Relaxed point defects in ZrO2 (P21/c)

Each is one defect in a periodic cell, named by the atoms that it adds and removes. Nearby atoms may have rearranged, and its site needn't be the most stable one. Unless it was free, the lattice is the bulk crystal's, which may come from another functional.

One interstitial B atom (BO96Zr48, charge +2, atomic moments summing to 0.7 μB), loosely relaxed in r2SCAN:
145
Lattice="-4.2926 10.4509 -5.2517 -4.2926 -10.4509 -5.2517 -6.8782 0 10.5326" pbc="T T T"
Zr -7.994 0.194 -8.883
O -8.803 -1.335 -7.74
O -6.932 -4.366 -7.053
O -6.964 0.874 -7.141
Zr -10.43 -0.229 -6.711
Zr -8.114 -2.847 -6.336
Zr -8.12 2.411 -6.325
O -6.378 -1.721 -6.143
O -6.382 3.483 -6.056
O -4.534 -3.963 -5.381
O -4.539 1.265 -5.373
O -4.529 6.487 -5.355
O -4.494 -9.158 -5.317
O -9.691 1.259 -5.347
O -9.217 -1.278 -5.128
O -7.357 -3.473 -4.444
O -7.346 1.725 -4.445
O -7.377 6.952 -4.436
Zr -5.672 -7.572 -4.155
Zr -5.622 -2.398 -4.157
Zr -5.673 8.018 -4.153
Zr -10.78 -2.393 -4.12
Zr -5.63 2.842 -4.136
Zr -8.558 -4.997 -3.721
Zr -3.39 -5.014 -3.73
Zr -8.542 0.206 -3.724
Zr -3.383 0.213 -3.716
Zr -8.558 5.428 -3.71
Zr -3.391 5.441 -3.723
O -6.797 -0.875 -3.458
O -6.817 -6.068 -3.444
O -11.962 -0.862 -3.432
O -6.817 4.351 -3.431
O -5.071 -9.075 -2.699
O -10.124 -3.884 -2.72
O -4.961 -3.883 -2.75
O -10.108 1.337 -2.729
O -4.953 1.346 -2.74
O -4.963 6.577 -2.727
O -4.487 -6.572 -2.51
O -4.476 -1.35 -2.516
O -9.621 -1.35 -2.504
O -9.641 3.875 -2.495
O -4.48 3.89 -2.51
O -7.787 -4.352 -1.806
O -2.629 -4.364 -1.818
O -12.945 0.902 -1.819
O -7.772 0.865 -1.812
O -2.629 0.874 -1.801
O -7.798 6.094 -1.796
Zr -6.064 -5.447 -1.513
Zr -11.207 -0.21 -1.51
Zr -6.045 -0.224 -1.524
Zr -6.06 5.011 -1.512
Zr -8.949 -2.823 -1.105
Zr -3.83 -2.841 -1.112
Zr -8.935 2.39 -1.113
Zr -3.829 2.396 -1.1
Zr -8.994 7.606 -1.088
O -12.358 -1.825 -0.854
O -7.247 -6.97 -0.808
O -2.09 -1.76 -0.824
O -7.226 -1.745 -0.813
O -7.225 3.483 -0.806
O -2.083 3.486 -0.823
O -7.267 8.693 -0.792
O -10.541 -3.962 -0.098
O -5.399 -3.967 -0.109
O -10.497 1.322 -0.101
O -5.392 1.263 -0.111
O -10.56 6.493 -0.094
O -5.401 6.493 -0.099
O -10.073 -6.494 0.125
O -4.914 -6.506 0.126
O -10.036 -1.275 0.127
O -4.903 -1.276 0.121
O -10.039 3.987 0.133
O -4.903 3.96 0.121
B -12.487 0.271 0.709
O -8.227 -8.715 0.825
O -8.215 -3.495 0.825
O -13.199 1.434 0.76
O -8.203 1.739 0.833
O -3.075 1.746 0.824
O -8.226 6.98 0.845
O -13.389 -3.422 0.893
Zr -6.488 -7.64 1.114
Zr -11.568 -2.509 1.062
Zr -6.479 -2.404 1.108
Zr -6.474 2.831 1.114
Zr -11.523 2.925 1.131
Zr -9.373 -5.025 1.535
Zr -9.368 0.213 1.531
Zr -4.259 0.214 1.527
O -12.798 -0.709 1.602
Zr -9.378 5.477 1.555
O -7.679 -6.128 1.846
O -7.676 -0.89 1.829
O -2.501 -0.856 1.816
O -7.665 4.358 1.824
O -12.853 4.272 1.855
O -10.961 -3.915 2.52
O -5.841 -3.895 2.526
O -11.013 1.339 2.5
O -5.837 1.339 2.522
O -10.985 6.564 2.539
O -10.496 -6.585 2.748
O -10.61 -1.358 2.74
O -5.338 3.881 2.747
O -5.349 -1.355 2.751
O -10.478 3.89 2.76
O -10.501 9.107 2.777
O -8.654 -4.36 3.462
O -8.682 0.848 3.461
O -3.537 0.852 3.468
O -8.664 6.075 3.492
Zr -12.078 -5.444 3.747
Zr -6.925 -5.444 3.742
Zr -6.919 -0.225 3.747
Zr -6.916 4.995 3.732
Zr -12.063 -0.177 3.804
Zr -12.075 5.004 3.765
Zr -9.86 -8.031 4.112
Zr -9.84 -2.834 4.166
Zr -9.823 2.395 4.176
Zr -4.693 2.397 4.164
Zr -9.84 7.62 4.173
O -8.098 3.466 4.443
O -8.123 -6.97 4.514
O -8.124 -1.739 4.456
O -6.269 1.265 5.156
O -10.908 -6.514 5.391
O -10.934 -1.262 5.39
O -5.791 -1.275 5.383
O -10.928 3.951 5.391
O -10.961 9.19 5.414
O -9.084 -3.503 6.084
O -9.093 1.74 6.09
Zr -7.357 -2.403 6.376
Zr -7.358 2.825 6.363
Zr -5.114 0.212 6.784
O -8.535 -0.879 7.098
O -8.525 4.369 7.069
O -6.702 1.343 7.793
Zr -7.794 -0.228 9.005

One interstitial B atom (BO48Zr24, charge +3), loosely relaxed in HSE06:
73
Lattice="6.0163 -5.2254 -5.2712 6.0163 5.2254 -5.2712 3.4307 0 10.5131" pbc="T T T"
O 8.53 0.891 -7.092
Zr 10.248 -0.165 -6.798
Zr 7.342 2.403 -6.365
O 8.851 -1.629 -5.839
O 10.927 1.279 -5.398
O 11.382 -1.276 -5.197
O 6.22 3.941 -5.15
O 6.556 -1.323 -5.044
B 7.929 -1.711 -4.651
O 8.02 -3.177 -4.388
O 8.076 1.782 -4.432
Zr 9.84 2.832 -4.181
Zr 10.109 -2.502 -4.122
Zr 12.098 0.255 -3.764
Zr 6.825 0.394 -3.66
O 8.525 -0.963 -3.576
O 5.325 -3.895 -2.754
O 10.495 1.318 -2.773
O 5.313 1.411 -2.701
O 10.935 -1.354 -2.556
O 5.805 -1.32 -2.525
O 5.828 3.934 -2.533
O 7.679 -4.344 -1.864
O 12.85 0.904 -1.881
O 2.519 0.872 -1.828
O 7.701 0.9 -1.848
Zr 14.529 -0.263 -1.575
Zr 4.238 -0.259 -1.526
Zr 9.436 -0.189 -1.515
Zr 6.497 -2.823 -1.132
Zr 6.522 2.43 -1.107
O 8.226 -1.715 -0.867
O 3.055 -1.749 -0.821
O 8.231 3.493 -0.839
O 4.901 1.275 -0.111
O 10.099 1.263 -0.146
O 5.385 -1.272 0.093
O 10.545 -1.264 0.081
O 7.246 -3.486 0.754
O 7.217 1.746 0.785
O 12.431 1.702 0.78
Zr 8.968 -2.404 1.02
Zr 8.969 2.823 1.079
Zr 6.095 0.158 1.502
Zr 11.207 0.212 1.516
Zr 0.885 0.185 1.551
O 2.667 -0.782 1.746
O 7.799 -0.883 1.782
O 7.749 4.306 1.813
O 12.869 -0.959 1.922
O 9.612 -3.945 2.409
O 4.543 1.305 2.522
O 9.644 1.326 2.485
O 4.97 -1.367 2.732
O 10.083 -1.387 2.705
O 10.098 3.865 2.721
O 6.837 0.873 3.41
Zr 3.388 -0.219 3.711
Zr 8.524 -0.174 3.659
Zr 10.671 -2.967 3.917
Zr 5.663 -2.829 4.144
Zr 5.637 2.375 4.178
O 7.496 -1.747 4.474
O 7.31 3.52 4.481
O 9.27 -3.974 5.087
O 4.061 1.255 5.104
O 9.183 1.227 5.156
O 4.546 -1.294 5.354
O 6.371 1.711 6.055
Zr 8.086 -2.423 6.378
Zr 8.068 2.859 6.354
Zr 5.201 0.16 6.729
O 6.932 -0.896 7.07

One interstitial B atom (BO48Zr24, charge +2, atomic moments summing to 0.7 μB), loosely relaxed in HSE06:
73
Lattice="6.0163 -5.2254 -5.2712 6.0163 5.2254 -5.2712 3.4307 0 10.5131" pbc="T T T"
O 8.541 0.896 -7.123
Zr 10.239 -0.186 -6.802
Zr 7.358 2.396 -6.364
O 8.832 -1.621 -5.836
O 10.951 1.279 -5.413
O 11.373 -1.273 -5.193
O 6.25 3.944 -5.157
O 6.542 -1.314 -5.048
B 7.914 -1.686 -4.643
O 8.145 1.75 -4.493
O 8.005 -3.152 -4.373
Zr 9.829 2.825 -4.201
Zr 10.094 -2.494 -4.111
Zr 12.096 0.255 -3.769
O 8.533 -0.945 -3.579
Zr 6.795 0.446 -3.623
O 5.324 -3.891 -2.758
O 10.501 1.317 -2.778
O 10.943 -1.354 -2.551
O 5.159 1.362 -2.625
O 5.804 -1.335 -2.526
O 5.832 3.974 -2.532
O 7.684 -4.34 -1.865
O 12.855 0.907 -1.888
O 2.481 0.844 -1.804
O 7.686 0.892 -1.819
Zr 14.532 -0.275 -1.571
Zr 4.251 -0.252 -1.523
Zr 9.427 -0.192 -1.532
Zr 6.497 -2.823 -1.142
Zr 6.496 2.43 -1.132
O 8.229 -1.716 -0.865
O 3.055 -1.752 -0.827
O 8.224 3.502 -0.839
O 10.101 1.259 -0.159
O 4.889 1.275 -0.075
O 5.397 -1.269 0.091
O 10.545 -1.267 0.076
O 7.254 -3.492 0.751
O 7.225 1.735 0.782
O 12.44 1.699 0.764
Zr 8.968 -2.402 1.02
Zr 8.96 2.815 1.069
Zr 0.887 0.187 1.547
Zr 6.093 0.167 1.506
Zr 11.23 0.207 1.507
O 2.673 -0.778 1.745
O 7.795 -0.89 1.784
O 7.745 4.3 1.814
O 12.885 -0.964 1.914
O 9.606 -3.941 2.411
O 4.547 1.313 2.537
O 9.651 1.314 2.471
O 4.973 -1.363 2.737
O 10.088 -1.39 2.697
O 10.087 3.855 2.714
O 6.849 0.876 3.409
Zr 3.388 -0.223 3.71
Zr 8.539 -0.177 3.663
Zr 10.666 -2.966 3.927
Zr 5.667 -2.83 4.139
Zr 5.652 2.371 4.194
O 7.49 -1.74 4.471
O 7.318 3.522 4.49
O 9.262 -3.979 5.087
O 9.175 1.24 5.136
O 4.061 1.25 5.109
O 4.545 -1.298 5.355
O 6.378 1.688 6.054
Zr 8.103 -2.41 6.378
Zr 8.125 2.828 6.371
Zr 5.202 0.16 6.738
O 6.921 -0.913 7.075

One interstitial B atom (BO48Zr24, charge +1), loosely relaxed in HSE06:
73
Lattice="6.0163 -5.2254 -5.2712 6.0163 5.2254 -5.2712 3.4307 0 10.5131" pbc="T T T"
O 8.457 0.773 -7.061
Zr 10.189 -0.232 -6.762
Zr 7.353 2.374 -6.383
O 9.045 -1.781 -6.023
O 10.942 1.272 -5.392
O 6.264 -1.293 -5.165
O 11.412 -1.231 -5.158
O 6.221 3.961 -5.14
O 8.107 1.77 -4.45
Zr 9.89 2.812 -4.283
Zr 9.947 -2.334 -4.179
Zr 12.114 0.252 -3.757
Zr 6.626 -5.02 -3.66
Zr 6.915 0.208 -3.746
O 8.64 -0.95 -3.467
O 5.378 1.354 -2.763
O 10.533 1.361 -2.799
O 5.233 -3.852 -2.72
O 5.842 -1.341 -2.545
O 11.004 -1.334 -2.546
O 5.787 3.899 -2.503
O 7.641 -4.331 -1.908
O 7.714 0.874 -1.867
O 2.508 0.909 -1.845
O 12.851 0.906 -1.843
Zr 9.421 -0.218 -1.562
Zr 14.552 -0.225 -1.56
Zr 4.223 -0.195 -1.433
Zr 6.498 -2.793 -1.128
Zr 6.548 2.384 -1.141
O 3.155 -1.948 -0.971
O 8.235 3.534 -0.857
O 8.257 -1.741 -0.843
O 10.082 1.278 -0.166
O 5.043 1.371 -0.143
O 5.536 -1.314 0.082
O 10.557 -1.261 0.09
B 3.038 0.104 0.728
O 2.307 1.319 0.74
O 7.283 -3.509 0.759
O 7.3 1.73 0.772
O 12.38 1.753 0.789
Zr 8.969 -2.381 1.067
Zr 8.988 2.831 1.082
Zr 6.065 0.219 1.484
Zr 11.222 0.218 1.488
O 2.533 -0.788 1.7
O 7.778 -0.889 1.808
O 12.955 -0.876 1.806
O 7.801 4.344 1.818
O 9.628 -3.881 2.5
O 9.645 1.344 2.474
O 4.465 1.352 2.481
O 10.105 -1.365 2.714
O 4.862 -1.311 2.703
O 10.121 3.884 2.746
O 6.803 0.883 3.398
Zr 8.534 -0.213 3.699
Zr 3.387 -0.163 3.773
Zr 5.612 -2.813 4.13
Zr 10.741 -2.826 4.087
Zr 5.645 2.399 4.142
O 7.331 -1.701 4.446
O 7.354 3.485 4.433
O 4.056 1.272 5.128
O 9.203 1.251 5.124
O 9.244 -3.927 5.176
O 4.531 -1.256 5.364
O 6.366 1.742 6.042
Zr 8.089 2.786 6.343
Zr 8.054 -2.318 6.362
Zr 5.197 0.215 6.792
O 6.919 -0.829 7.083

One interstitial Li atom (LiO48Zr24, charge -1), loosely relaxed in r2SCAN:
73
Lattice="6.0163 -5.2254 -5.2712 6.0163 5.2254 -5.2712 3.4307 0 10.5131" pbc="T T T"
O 8.459 0.833 -7.067
Zr 10.265 -0.215 -6.802
Zr 7.396 -2.859 -6.436
Zr 7.354 2.415 -6.393
O 9.113 -1.775 -6.123
O 10.89 1.263 -5.341
O 11.468 -1.252 -5.193
O 6.236 3.974 -5.183
O 6.359 -1.283 -5.13
O 8.218 -3.485 -4.517
O 8.097 1.794 -4.463
Zr 9.942 -2.404 -4.247
Zr 9.832 2.873 -4.169
Zr 12.083 0.245 -3.754
Zr 6.889 0.338 -3.775
Zr 6.851 -4.903 -3.687
Li 7.357 -2.168 -3.591
O 8.657 -0.88 -3.498
O 5.327 1.384 -2.776
O 10.501 1.362 -2.751
O 5.08 -3.935 -2.668
O 5.918 -1.259 -2.559
O 10.993 -1.332 -2.56
O 5.836 3.879 -2.555
O 2.553 0.863 -1.868
O 7.696 0.913 -1.873
O 12.857 0.9 -1.865
O 7.641 -4.387 -1.797
Zr 4.285 -0.251 -1.571
Zr 9.402 -0.229 -1.568
Zr 14.584 -0.218 -1.57
Zr 6.509 2.417 -1.15
Zr 6.419 -2.857 -1.135
O 8.203 -1.735 -0.867
O 3.059 -1.734 -0.826
O 8.24 3.49 -0.842
O 4.964 1.27 -0.161
O 10.061 1.263 -0.149
O 5.399 -1.266 0.092
O 10.545 -1.272 0.07
O 7.255 -3.501 0.78
O 7.257 1.74 0.78
O 12.404 1.688 0.758
Zr 8.973 -2.408 1.043
Zr 8.981 2.84 1.068
Zr 6.083 0.214 1.492
Zr 11.201 0.223 1.502
O 7.804 -0.88 1.778
O 12.91 -0.899 1.791
O 2.648 -0.833 1.797
O 7.793 4.341 1.793
O 9.666 -3.9 2.443
O 4.512 1.354 2.477
O 9.614 1.352 2.476
O 10.11 -1.367 2.709
O 4.994 -1.337 2.725
O 10.14 3.882 2.7
O 6.837 0.878 3.406
Zr 3.384 -0.21 3.685
Zr 8.558 -0.237 3.705
Zr 5.637 -2.835 4.146
Zr 5.641 2.392 4.121
O 7.387 -1.734 4.421
O 7.338 3.516 4.412
O 9.23 -3.942 5.07
O 4.062 1.271 5.096
O 9.196 1.271 5.108
O 4.554 -1.272 5.347
O 6.394 1.73 6.021
Zr 8.161 -2.446 6.343
Zr 8.11 2.878 6.329
Zr 5.235 0.207 6.742
O 6.966 -0.889 7.049

One interstitial Li atom (LiO96Zr48, charge +1), relaxed in r2SCAN:
145
Lattice="-4.2926 10.4509 -5.2517 -4.2926 -10.4509 -5.2517 -6.8782 0 10.5326" pbc="T T T"
Zr -7.696 0.172 -8.981
Li -7.262 3.026 -8.699
O -8.769 -1.345 -7.763
O -6.917 -4.357 -7.059
O -6.917 0.934 -7.09
Zr -10.359 -0.232 -6.77
Zr -8.108 -2.839 -6.348
Zr -8.157 2.362 -6.247
O -6.391 -1.715 -6.068
O -6.405 3.489 -6.064
O -4.507 -9.191 -5.361
O -4.53 -3.951 -5.37
O -4.532 1.272 -5.375
O -4.536 6.482 -5.374
O -9.71 1.243 -5.328
O -9.203 -1.279 -5.129
O -7.352 -3.49 -4.432
O -7.357 1.719 -4.402
O -7.355 6.955 -4.433
Zr -5.639 -2.374 -4.153
Zr -5.68 -7.634 -4.148
Zr -10.776 -2.401 -4.136
Zr -5.615 2.831 -4.15
Zr -5.629 8.043 -4.15
Zr -8.54 -5.009 -3.715
Zr -3.4 -4.895 -3.737
Zr -8.558 0.194 -3.696
Zr -3.383 0.216 -3.732
Zr -8.537 5.436 -3.711
Zr -3.383 5.442 -3.73
O -6.792 -6.098 -3.426
O -11.955 -0.874 -3.425
O -6.816 -0.876 -3.427
O -6.805 4.343 -3.435
O -4.954 -9.104 -2.733
O -10.108 -3.887 -2.725
O -4.971 -3.875 -2.737
O -10.117 1.339 -2.714
O -4.962 1.342 -2.74
O -4.955 6.566 -2.736
O -4.426 -6.6 -2.494
O -9.636 -1.353 -2.492
O -4.479 -1.345 -2.51
O -9.638 3.879 -2.494
O -4.473 3.875 -2.513
O -7.78 -4.366 -1.79
O -2.62 -4.327 -1.834
O -12.94 0.866 -1.782
O -7.79 0.854 -1.787
O -2.629 0.875 -1.811
O -7.784 6.093 -1.798
Zr -6.05 -5.455 -1.508
Zr -11.209 -0.228 -1.502
Zr -6.053 -0.225 -1.512
Zr -6.048 5.003 -1.516
Zr -8.967 -2.84 -1.082
Zr -3.821 -2.823 -1.088
Zr -8.951 2.391 -1.098
Zr -3.826 2.386 -1.109
Zr -8.971 7.614 -1.09
O -7.23 -6.977 -0.802
O -7.235 -1.75 -0.803
O -12.398 -1.743 -0.795
O -2.09 -1.738 -0.811
O -7.223 3.477 -0.81
O -2.069 3.475 -0.809
O -7.237 8.702 -0.807
O -10.548 -3.959 -0.094
O -5.388 -3.97 -0.105
O -10.535 1.27 -0.097
O -5.392 1.261 -0.109
O -10.545 6.495 -0.095
O -5.389 6.488 -0.104
O -10.066 -6.497 0.141
O -4.923 -6.508 0.141
O -10.065 -1.273 0.133
O -4.911 -1.277 0.125
O -10.036 3.965 0.125
O -4.897 3.952 0.124
O -8.229 -8.709 0.842
O -13.377 -3.486 0.842
O -8.221 -3.49 0.838
O -8.218 1.747 0.835
O -3.076 1.729 0.817
O -8.216 6.969 0.832
O -13.35 1.742 0.854
Zr -6.506 -7.623 1.139
Zr -11.643 -2.396 1.119
Zr -6.486 -2.405 1.117
Zr -11.542 2.824 1.093
Zr -6.479 2.83 1.117
Zr -9.409 -5.006 1.548
Zr -9.387 0.211 1.541
Zr -4.258 0.204 1.538
Zr -9.389 5.454 1.546
O -7.678 -6.096 1.832
O -12.833 -0.871 1.835
O -7.662 -0.877 1.824
O -2.515 -0.878 1.814
O -12.857 4.31 1.828
O -7.663 4.353 1.826
O -10.981 -3.878 2.535
O -5.821 -3.889 2.525
O -10.965 1.347 2.523
O -5.821 1.34 2.525
O -10.982 6.562 2.531
O -10.5 3.884 2.749
O -10.498 -6.571 2.784
O -5.339 -1.35 2.753
O -10.503 -1.337 2.759
O -5.335 3.879 2.757
O -10.493 9.104 2.764
O -8.655 -4.351 3.469
O -8.646 0.866 3.463
O -3.494 0.869 3.453
O -8.647 6.096 3.464
Zr -6.919 -5.438 3.745
Zr -12.076 -0.204 3.747
Zr -6.911 -0.217 3.746
Zr -6.913 5.003 3.748
Zr -12.07 -5.446 3.76
Zr -12.075 4.997 3.755
Zr -9.821 -8.067 4.152
Zr -9.829 -2.814 4.157
Zr -9.827 2.389 4.17
Zr -4.679 2.392 4.166
Zr -9.836 7.611 4.173
O -8.079 -6.98 4.455
O -8.093 -1.737 4.452
O -8.102 3.485 4.459
O -6.254 1.266 5.156
O -10.932 -1.265 5.387
O -5.764 -1.27 5.385
O -10.93 3.955 5.384
O -10.932 9.167 5.394
O -10.881 -6.519 5.47
O -9.071 -3.462 6.081
O -9.082 1.74 6.09
Zr -7.329 -2.385 6.376
Zr -7.349 2.828 6.378
Zr -5.106 0.212 6.795
O -8.527 -0.873 7.085
O -8.528 4.352 7.095
O -6.679 1.342 7.786
Zr -7.781 -0.222 9.005

One interstitial Li atom (LiO48Zr24, charge +1), loosely relaxed in HSE06:
73
Lattice="6.0163 -5.2254 -5.2712 6.0163 5.2254 -5.2712 3.4307 0 10.5131" pbc="T T T"
O 8.543 0.882 -7.134
Zr 10.259 -0.215 -6.854
Zr 7.377 -2.843 -6.435
Zr 7.366 2.409 -6.43
O 9.113 -1.748 -6.128
O 10.924 1.253 -5.402
O 11.442 -1.263 -5.207
O 6.254 3.948 -5.197
O 6.308 -1.294 -5.116
O 8.136 -3.482 -4.491
O 8.118 1.766 -4.515
Zr 9.939 -2.403 -4.249
Zr 9.842 2.848 -4.196
Zr 12.083 0.211 -3.756
Zr 6.918 0.333 -3.796
Li 7.345 -2.198 -3.501
O 8.627 -0.918 -3.497
O 5.364 -3.872 -2.792
O 10.507 1.349 -2.792
O 5.359 1.358 -2.795
O 10.974 -1.338 -2.575
O 5.828 3.893 -2.567
O 5.882 -1.37 -2.545
O 7.694 -4.279 -1.902
O 2.543 0.872 -1.858
O 7.705 0.914 -1.903
O 12.837 0.883 -1.865
Zr 4.268 -0.222 -1.573
Zr 9.4 -0.224 -1.576
Zr 14.565 -0.215 -1.591
Zr 6.518 2.411 -1.15
Zr 6.457 -2.857 -1.048
O 3.089 -1.734 -0.856
O 8.225 3.522 -0.853
O 8.198 -1.724 -0.848
O 4.945 1.271 -0.17
O 10.071 1.267 -0.175
O 5.393 -1.27 0.092
O 10.542 -1.269 0.061
O 7.255 -3.501 0.788
O 7.259 1.74 0.75
O 12.38 1.742 0.752
Zr 8.988 -2.392 1.049
Zr 8.982 2.84 1.049
Zr 0.892 0.177 1.494
Zr 6.093 0.218 1.492
Zr 11.204 0.216 1.474
O 2.628 -0.873 1.787
O 7.805 -0.88 1.783
O 12.943 -0.867 1.758
O 7.792 4.344 1.788
O 9.663 -3.88 2.453
O 9.651 1.349 2.457
O 4.519 1.351 2.458
O 4.958 -1.333 2.711
O 10.123 -1.343 2.709
O 10.128 3.889 2.69
O 6.835 0.878 3.394
Zr 3.39 -0.194 3.688
Zr 8.552 -0.218 3.687
Zr 5.618 -2.828 4.11
Zr 5.642 2.393 4.113
O 7.378 -1.74 4.408
O 7.356 3.497 4.404
O 9.244 -3.96 5.092
O 4.065 1.275 5.095
O 9.22 1.273 5.083
O 4.54 -1.264 5.336
O 6.385 1.738 6.02
Zr 8.06 -2.405 6.303
Zr 8.095 2.843 6.3
Zr 5.205 0.218 6.741
O 6.954 -0.866 7.039

One interstitial Li atom (LiO48Zr24, atomic moments summing to 0.7 μB), loosely relaxed in HSE06:
73
Lattice="6.0163 -5.2254 -5.2712 6.0163 5.2254 -5.2712 3.4307 0 10.5131" pbc="T T T"
O 8.526 0.885 -7.093
Zr 10.235 -0.222 -6.787
Zr 7.359 -2.842 -6.394
Zr 7.379 2.417 -6.353
O 9.077 -1.746 -6.081
O 10.912 1.264 -5.376
O 6.262 -1.27 -5.219
O 11.405 -1.279 -5.153
O 6.225 3.97 -5.127
O 8.112 -3.524 -4.468
O 8.128 1.756 -4.457
Zr 9.847 -2.365 -4.163
Zr 9.852 2.819 -4.179
Zr 6.935 0.219 -3.774
Zr 6.8 -5.001 -3.659
Zr 12.087 0.222 -3.748
O 8.702 -0.843 -3.483
O 10.525 1.345 -2.759
O 5.381 1.367 -2.776
O 5.284 -3.903 -2.74
O 6.03 -1.383 -2.667
O 10.989 -1.349 -2.521
O 5.809 3.886 -2.5
O 12.845 0.882 -1.85
O 7.638 -4.365 -1.82
O 2.538 0.818 -1.76
O 7.669 0.869 -1.834
Zr 4.434 -0.322 -1.699
Zr 14.552 -0.23 -1.552
Zr 9.4 -0.224 -1.549
Zr 6.449 -2.809 -1.11
Zr 6.486 2.378 -1.104
O 8.228 -1.733 -0.826
O 8.218 3.482 -0.848
O 3.032 -1.671 -0.748
O 4.881 1.217 -0.114
O 10.072 1.267 -0.145
O 5.451 -1.29 0.12
O 10.549 -1.271 0.097
Li 2.929 0.212 0.155
O 7.253 -3.507 0.795
O 7.235 1.735 0.783
O 12.405 1.721 0.766
Zr 8.969 -2.394 1.068
Zr 8.976 2.824 1.077
Zr 6.062 0.216 1.52
Zr 11.214 0.219 1.501
O 7.787 -0.88 1.802
O 12.934 -0.887 1.812
O 2.644 -0.794 1.752
O 7.791 4.329 1.815
O 9.66 -3.887 2.501
O 4.478 1.349 2.51
O 9.644 1.343 2.472
O 10.117 -1.354 2.705
O 4.928 -1.339 2.741
O 10.116 3.879 2.742
O 6.82 0.885 3.419
Zr 3.368 -0.198 3.724
Zr 8.558 -0.219 3.695
Zr 5.628 -2.833 4.149
Zr 5.626 2.385 4.156
O 7.352 -1.732 4.417
O 7.347 3.49 4.447
O 9.203 -3.958 5.136
O 4.062 1.261 5.14
O 9.225 1.275 5.11
O 4.52 -1.269 5.383
O 6.387 1.715 6.069
Zr 8.137 -2.41 6.303
Zr 8.101 2.827 6.348
Zr 5.208 0.202 6.812
O 6.952 -0.901 7.026

One interstitial Li atom (LiO48Zr24, charge -1), loosely relaxed in HSE06:
73
Lattice="6.0163 -5.2254 -5.2712 6.0163 5.2254 -5.2712 3.4307 0 10.5131" pbc="T T T"
O 8.459 0.838 -7.073
Zr 10.263 -0.212 -6.804
Zr 7.396 -2.857 -6.43
Zr 7.355 2.418 -6.392
O 9.11 -1.768 -6.113
O 10.9 1.265 -5.344
O 11.456 -1.256 -5.186
O 6.223 3.973 -5.183
O 6.353 -1.281 -5.126
O 8.223 -3.486 -4.526
O 8.102 1.791 -4.472
Zr 9.937 -2.409 -4.247
Zr 9.833 2.875 -4.173
Zr 12.086 0.247 -3.754
Zr 6.895 0.335 -3.775
Zr 6.848 -4.891 -3.672
Li 7.351 -2.171 -3.595
O 8.65 -0.888 -3.488
O 5.341 1.384 -2.785
O 10.512 1.361 -2.754
O 5.07 -3.944 -2.662
O 10.983 -1.332 -2.557
O 5.905 -1.247 -2.553
O 5.82 3.875 -2.544
O 2.556 0.872 -1.877
O 7.701 0.92 -1.884
O 12.862 0.905 -1.876
O 7.648 -4.392 -1.793
Zr 4.28 -0.249 -1.574
Zr 9.4 -0.227 -1.57
Zr 14.582 -0.218 -1.575
Zr 6.422 -2.858 -1.151
Zr 6.511 2.418 -1.147
O 8.203 -1.73 -0.863
O 3.058 -1.73 -0.821
O 8.24 3.489 -0.835
O 4.97 1.273 -0.167
O 10.069 1.264 -0.153
O 5.39 -1.263 0.092
O 10.537 -1.272 0.073
O 7.259 -3.505 0.768
O 7.26 1.735 0.771
O 12.407 1.683 0.752
Zr 8.971 -2.408 1.036
Zr 8.979 2.838 1.066
Zr 6.085 0.214 1.495
Zr 11.205 0.223 1.503
O 7.8 -0.886 1.787
O 12.902 -0.907 1.801
O 2.649 -0.838 1.806
O 7.789 4.337 1.8
O 9.676 -3.899 2.439
O 9.623 1.35 2.47
O 4.524 1.352 2.472
O 10.101 -1.367 2.713
O 4.99 -1.339 2.728
O 10.131 3.883 2.703
O 6.843 0.882 3.398
Zr 3.384 -0.214 3.681
Zr 8.555 -0.236 3.705
Zr 5.642 2.391 4.123
Zr 5.643 -2.835 4.152
O 7.387 -1.729 4.433
O 7.333 3.521 4.42
O 9.234 -3.944 5.064
O 4.072 1.27 5.091
O 9.207 1.273 5.106
O 4.547 -1.275 5.353
O 6.399 1.726 6.012
Zr 8.107 2.884 6.327
Zr 8.172 -2.452 6.352
Zr 5.239 0.206 6.743
O 6.962 -0.893 7.059

One interstitial C atom (CO48Zr24, charge +3, atomic moments summing to 0.7 μB), loosely relaxed in r2SCAN:
73
Lattice="6.0163 -5.2254 -5.2712 6.0163 5.2254 -5.2712 3.4307 0 10.5131" pbc="T T T"
O 8.436 0.742 -6.997
Zr 10.191 -0.247 -6.777
Zr 7.38 2.413 -6.387
O 9.108 -1.89 -6.136
O 10.964 1.239 -5.363
O 6.268 -1.278 -5.184
O 11.448 -1.269 -5.181
O 6.214 3.931 -5.17
O 8.146 -3.502 -4.362
O 8.073 1.891 -4.368
Zr 9.917 2.726 -4.28
Zr 9.986 -2.33 -4.147
Zr 6.958 0.233 -3.761
Zr 6.589 -5.067 -3.67
Zr 12.142 0.215 -3.746
O 8.713 -0.851 -3.546
O 10.546 1.325 -2.777
O 5.216 -3.864 -2.701
O 5.342 1.295 -2.732
O 5.905 -1.389 -2.584
O 11.041 -1.329 -2.536
O 5.782 3.828 -2.528
O 7.623 -4.472 -1.909
O 7.666 0.806 -1.826
O 12.894 0.912 -1.843
Zr 9.426 -0.216 -1.559
Zr 4.442 -0.313 -1.52
Zr 14.583 -0.235 -1.549
Zr 6.55 -2.872 -1.13
Zr 6.526 2.368 -1.126
O 3.246 -1.965 -0.973
O 2.478 0.571 -1.009
O 8.262 3.463 -0.964
O 8.288 -1.808 -0.885
O 10.078 1.266 -0.163
O 4.949 1.234 -0.097
O 5.504 -1.305 0.06
O 10.556 -1.268 0.1
C 2.383 0.511 0.319
O 7.305 -3.517 0.764
O 7.249 1.758 0.798
O 12.34 1.804 0.823
Zr 8.99 -2.387 1.078
Zr 8.98 2.799 1.057
O 2.832 -0.441 1.157
Zr 6.065 0.213 1.52
Zr 11.217 0.22 1.499
O 7.774 -0.888 1.789
O 12.984 -0.821 1.764
O 7.865 4.366 1.788
O 9.833 -3.882 2.548
O 4.479 1.385 2.524
O 9.63 1.367 2.486
O 4.811 -1.338 2.659
O 10.088 -1.323 2.71
O 10.18 3.888 2.717
O 6.777 0.863 3.444
Zr 8.521 -0.17 3.706
Zr 3.406 -0.148 3.731
Zr 5.62 -2.83 4.113
Zr 10.681 -2.679 4.142
Zr 5.632 2.417 4.168
O 7.361 3.461 4.424
O 7.324 -1.688 4.459
O 4.033 1.237 5.135
O 9.22 1.258 5.144
O 9.173 -3.917 5.173
O 4.531 -1.261 5.317
O 6.317 1.75 6.158
Zr 8.074 2.763 6.345
Zr 8.042 -2.354 6.352
Zr 5.15 0.124 6.699
O 6.928 -0.76 7.139
